Relaxed surfaces of SiCuNaAs3Rb3 (P-6)

Miller indices refer to the conventional cell with roughly a = 7.5 Å, c = 5.3 Å. A slab's termination, or an adsorbate's site, needn't be the most stable one. Unless it was free, the lattice is the bulk crystal's, which may come from another functional.

A (10-10) slab (6 As, 2 Cu, 2 Na, 6 Rb and 2 Si atoms), relaxed in r2SCAN+rVV10 with the first 6 atoms held:
18
Lattice="5.357 0 0 0 7.48 0 0 0 26.8617" pbc="T T F"
As 0 6.144 12.101
Rb 2.679 1.333 12.434
Cu 0 3.74 12.373
Rb 2.679 4.996 14.428
Na 0 0 14.533
As 0 2.774 14.591
Rb 2.679 1.129 7.967
Na 0 3.91 8.11
As 0 6.656 8.079
Si 0 7.441 10.199
Rb 2.679 4.91 10.257
As 0 2.295 10.399
Rb 2.679 1.255 16.726
Si 0 3.69 16.715
As 0 5.979 16.837
Cu 0 0.309 18.213
As 0 2.558 18.697
Rb 2.679 4.925 19.121

A (0001) slab (18 As, 6 Cu, 6 Na, 18 Rb and 6 Si atoms), relaxed in r2SCAN+rVV10:
54
Lattice="7.48 0 0 0 12.9558 0 0 0 31.9711" pbc="T T F"
Rb 6.014 2.276 8.165
Rb 2.335 4.586 8.17
Rb 2.686 12.351 8.178
Na 7.443 8.623 9.954
As 0.966 2.074 10.322
As 5.063 4.645 10.444
Cu 7.475 4.377 10.537
As 5.171 12.72 10.514
Si 0.002 12.891 10.538
Na 3.708 2.176 10.708
Si 3.727 6.56 10.663
As 1.42 6.313 10.81
As 4.715 8.609 10.775
Cu 3.72 10.761 10.752
As 1.3 11.019 10.856
Rb 6.337 2.291 13.21
Rb 6.341 6.509 13.224
Rb 2.397 8.724 13.34
Rb 6.173 10.682 13.254
Rb 2.457 4.298 13.351
Rb 2.634 12.907 13.359
As 0.992 2.118 15.935
As 5.113 4.61 15.911
As 5.211 12.749 15.915
Si 0.031 0.014 15.96
Na 3.776 2.173 15.976
Cu 0.029 4.333 15.96
Si 3.771 6.492 16.011
As 4.732 8.596 16.036
Na 0.036 8.651 15.995
Cu 3.769 10.811 16.011
As 1.471 6.271 16.056
As 1.373 11.088 16.06
Rb 6.137 2.246 18.631
Rb 6.374 6.429 18.612
Rb 6.197 10.776 18.621
Rb 2.601 0.031 18.747
Rb 2.433 4.204 18.717
Rb 2.597 8.769 18.761
As 5.04 4.541 21.115
As 0.975 2.131 21.196
Cu 7.46 4.283 21.22
As 5.16 12.791 21.161
Si 7.467 0.083 21.309
Na 7.448 8.654 21.263
Si 3.742 6.413 21.433
Cu 3.735 10.855 21.435
As 1.431 6.242 21.457
As 1.323 11.123 21.527
As 4.706 8.552 21.649
Na 3.703 2.145 22.017
Rb 6.426 5.873 23.793
Rb 2.274 8.754 23.806
Rb 6.075 11.064 23.801

A (10-11) slab (9 As, 3 Cu, 3 Na, 9 Rb and 3 Si atoms), relaxed in r2SCAN+rVV10 with the first 9 atoms held:
27
Lattice="7.48 0 0 3.74 8.406 0 0 0 27.6251" pbc="T T F"
As 8.446 5.033 12.116
Na 3.74 5.078 12.078
Rb 9.887 8.402 12.805
Si 7.48 3.414 13.454
As 5.178 3.249 13.591
Rb 6.224 6.866 14.076
As 1.336 1.96 14.657
Cu 3.74 1.75 14.83
Rb 2.589 5.087 15.547
Na 6.59 8.208 8.061
As 0.887 1.795 8.269
Rb 9.682 5.085 8.558
Si 7.481 0.058 9.366
As 8.916 8.329 9.601
Rb 6.014 3.403 9.927
As 5.073 6.818 10.373
Cu 7.465 6.732 10.69
Rb 2.595 1.667 11.352
Na 7.447 0.092 16.192
As 4.692 0.126 16.455
Rb 6.158 3.498 16.908
Si 7.499 6.811 17.695
As 5.205 6.849 17.896
Rb 2.352 1.947 18.108
Cu 3.426 5.578 18.545
As 8.651 5.17 18.851
Rb 9.914 8.232 19.894

A (21-30) slab (15 As, 5 Cu, 5 Na, 15 Rb and 5 Si atoms), relaxed in r2SCAN+rVV10 with the first 21 atoms held:
45
Lattice="5.357 0 0 0 19.7903 0 0 0 30.5286" pbc="T T F"
Si 0 7.068 12.7
Rb 2.679 0.533 12.785
As 0 13.911 12.847
Rb 2.679 16.064 13.42
Cu 0 2.827 13.516
As 0 9.173 13.655
As 0 5.188 14.045
Rb 2.679 11.675 14.343
Na 0 18.377 14.332
Si 0 14.136 15.148
Rb 2.679 7.601 15.233
As 0 1.189 15.295
Rb 2.679 3.341 15.868
Cu 0 9.895 15.964
As 0 16.241 16.104
As 0 12.256 16.494
Na 0 5.654 16.78
Rb 2.679 18.743 16.791
Si 0 1.414 17.597
As 0 8.257 17.744
Rb 2.679 14.669 17.682
As 0 19.544 7.941
Rb 2.679 1.775 8.295
Rb 2.679 17.461 9.144
Na 0 4.442 9.492
Si 0 0.108 10.122
As 0 7.034 10.437
Rb 2.679 8.855 10.929
As 0 2.194 11.158
As 0 18.141 11.634
Cu 0 15.899 11.715
Rb 2.679 4.628 11.887
Na 0 11.32 11.86
Cu 0 17.494 18.006
As 0 3.505 18.472
Rb 2.679 10.342 18.469
As 0 19.486 19.127
Rb 2.679 6.191 19.273
Na 0 12.498 19.341
Si 0 8.537 20.067
Rb 2.679 1.803 20.29
Cu 0 4.772 20.352
As 0 10.491 21.18
As 0 6.738 21.513
Rb 2.679 8.783 22.722
